Relaxed surfaces of Nb2CS2 (R-3m)

Miller indices refer to the conventional cell with roughly a = 3.3 Å, c = 26.7 Å. A slab's termination, or an adsorbate's site, needn't be the most stable one. Unless it was free, the lattice is the bulk crystal's, which may come from another functional.

A (0001) slab (1 C, 2 Nb and 2 S atoms), relaxed in RPBE:
5
Lattice="3.2841 0 0 -1.642 2.8441 0 0 0 20.4241" pbc="T T F"
S 0 0 7.365
Nb 1.642 0.948 9.01
C 0 1.896 10.212
Nb 0 0 11.414
S 1.642 0.948 13.06

A (0001) slab with CO added as an adsorbate (4 C, 6 Nb, 1 O and 6 S atoms), relaxed in RPBE with the first 9 atoms held:
17
Lattice="0 5.6882 0 -4.9261 2.8441 0 0 0 20.4241" pbc="T T F"
S 0 0 6.115
S -1.642 2.844 6.115
S -3.284 5.688 6.115
Nb -1.642 0.948 7.76
Nb -3.284 3.792 7.76
Nb 0 3.792 7.76
C -3.284 1.896 8.962
C 0 1.896 8.962
C -1.642 4.74 8.962
Nb 0 0 10.16
Nb -1.642 2.844 10.16
Nb -3.284 5.689 10.16
S -1.642 0.948 11.812
S -3.284 3.792 11.811
S 0 3.792 11.811
O -3.15 2.06 16.012
C -4.251 8.026 16.114
